Relaxed structures: In0.4375Ga0.5625As/In0.4375Al0.5625As0.375P0.625 on In0.375Al0.625As(001)

Each layer is strained to the substrate's lattice, and an alloy is one quasirandom cell.

Bulk In0.4375Ga0.5625As, strained in its (001) plane (16 As, 9 Ga and 7 In atoms), relaxed in r2SCAN+rVV10:
32
Lattice="8.235 0 0 0 8.235 0 0 0 11.7169" pbc="T T T"
Ga 4.156 4.149 0.797
In 8.197 4.156 0.78
Ga 4.158 8.195 0.804
In 8.201 8.195 0.779
As 2.159 4.223 2.197
As 2.15 8.129 2.222
As 6.073 4.116 2.312
As 6.09 8.234 2.334
In 2.106 2.073 3.687
Ga 6.121 2.073 3.703
Ga 2.112 6.16 3.676
Ga 6.128 6.161 3.69
As 0.002 6.092 4.991
As 8.129 2.152 5.1
As 4.12 6.175 5.123
As 4.219 2.054 5.233
Ga 4.145 4.15 6.54
Ga 8.193 4.159 6.519
Ga 4.155 8.197 6.548
In 8.199 8.204 6.54
As 2.061 4.119 7.85
As 2.167 0.003 7.941
As 6.157 4.224 7.968
As 6.068 8.134 8.058
In 2.127 2.084 9.494
In 6.117 2.082 9.499
In 2.117 6.154 9.489
Ga 6.119 6.159 9.493
As 8.131 6.175 10.861
As 0.007 2.059 10.98
As 4.225 6.16 11.073
As 4.122 2.066 11.193

Bulk In0.4375Al0.5625As0.375P0.625, strained in its (001) plane (9 Al, 6 As, 7 In and 10 P atoms), relaxed in r2SCAN+rVV10:
32
Lattice="8.235 0 0 0 8.235 0 0 0 11.195" pbc="T T T"
Al 0.002 0.016 0.668
In 4.106 0.027 0.719
Al 0.039 4.106 0.699
Al 4.079 4.101 0.76
P 6.19 4.118 1.898
P 6.296 0 2.01
P 2.044 4.104 2.088
As 1.931 0.008 2.209
In 6.22 2.095 3.435
In 6.215 6.139 3.437
Al 2.028 2.141 3.478
Al 2.026 6.088 3.485
P 4.024 2.076 4.761
P 4.03 6.154 4.786
P 0.105 2.184 4.871
P 0.091 6.047 4.893
In 0.053 0.011 6.227
In 4.056 0.011 6.247
Al 0 4.1 6.271
In 4.108 4.099 6.304
P 6.298 4.015 7.649
As 6.185 0.099 7.756
As 1.928 4.118 7.789
As 2.041 8.232 7.907
Al 6.263 2.139 9.126
In 6.255 6.101 9.131
Al 1.982 2.093 9.191
Al 1.977 6.141 9.197
As 4.127 2.189 10.426
As 4.028 6.059 10.517
P -0.001 2.076 10.55
P 0.093 6.166 10.637

A superlattice of the two layers (14 Al, 31 As, 14 Ga, 20 In and 17 P atoms), relaxed in r2SCAN:
96
Lattice="8.235 0 0 0 8.235 0 0 0 34.3741" pbc="T T T"
Ga 4.103 4.138 0.693
In 0.019 8.215 0.716
Ga 4.093 8.216 0.717
In 0.004 4.136 0.77
As 6.079 0.003 2.206
As 6.048 4.119 2.204
As 2.18 4.203 2.198
As 2.153 8.153 2.218
Ga 6.11 2.072 3.614
Ga 2.119 6.164 3.643
Ga 6.119 6.169 3.598
In 2.111 2.074 3.696
As 8.223 6.098 4.937
As 8.104 2.153 5.055
As 4.134 6.18 5.08
As 4.243 2.054 5.202
Ga 4.156 4.154 6.509
Ga 8.183 4.164 6.478
Ga 4.164 8.196 6.52
In 8.191 8.205 6.509
As 2.061 4.121 7.818
As 2.169 0.004 7.912
As 6.159 4.226 7.951
As 6.066 8.135 8.043
In 2.135 2.086 9.479
In 6.116 2.084 9.49
In 2.124 6.155 9.474
Ga 6.117 6.16 9.481
As 8.131 6.184 10.843
As 0.009 2.046 10.966
As 4.23 6.154 11.078
As 4.126 2.071 11.203
In 8.193 4.156 12.464
Ga 4.165 8.192 12.534
In 8.19 8.191 12.504
Ga 4.163 4.151 12.552
As 2.126 4.232 13.914
As 2.147 8.115 13.936
As 6.115 4.116 14.055
As 6.089 8.23 14.089
In 2.066 2.066 15.377
Ga 2.073 6.161 15.413
Ga 6.155 2.075 15.468
Ga 6.157 6.154 15.462
As 4.094 6.078 16.824
As 0.016 6.171 16.833
As 8.165 2.054 16.91
As 4.176 2.15 16.903
Al 0.012 4.132 18.268
Al 4.094 4.134 18.317
In 4.109 8.208 18.333
Al 8.213 8.212 18.263
P 6.182 4.143 19.5
P 2.042 4.125 19.645
P 6.293 8.211 19.634
As 1.919 8.222 19.797
Al 2.025 2.147 21.049
In 6.214 2.099 21.025
Al 2.022 6.082 21.092
In 6.211 6.133 21.077
P 4.014 2.077 22.358
P 4.018 6.15 22.411
P 0.108 2.187 22.461
P 0.097 6.043 22.513
In 0.057 0.016 23.841
In 4.05 0.016 23.869
Al 0.003 4.093 23.883
In 4.102 4.091 23.927
P 6.305 4.013 25.268
As 6.19 0.1 25.38
As 1.92 4.115 25.413
As 2.035 8.232 25.539
Al 1.978 2.097 26.824
Al 6.276 2.144 26.757
Al 1.973 6.135 26.834
In 6.269 6.097 26.765
As 4.13 2.205 28.038
As 4.032 6.044 28.142
P 0.006 2.081 28.205
P 0.101 6.161 28.302
Al 0.013 0.023 29.531
In 4.115 0.035 29.501
Al 0.051 4.1 29.581
Al 4.086 4.093 29.599
P 6.271 0.015 30.83
P 6.179 4.105 30.766
As 1.985 0.022 31.038
P 2.079 4.095 30.977
In 6.165 2.076 32.312
Al 2.08 6.121 32.333
In 6.165 6.162 32.262
Al 2.079 2.114 32.376
P 0.085 6.15 33.617
P 0.094 2.084 33.67
P 4.047 6.176 33.736
P 4.033 2.062 33.784
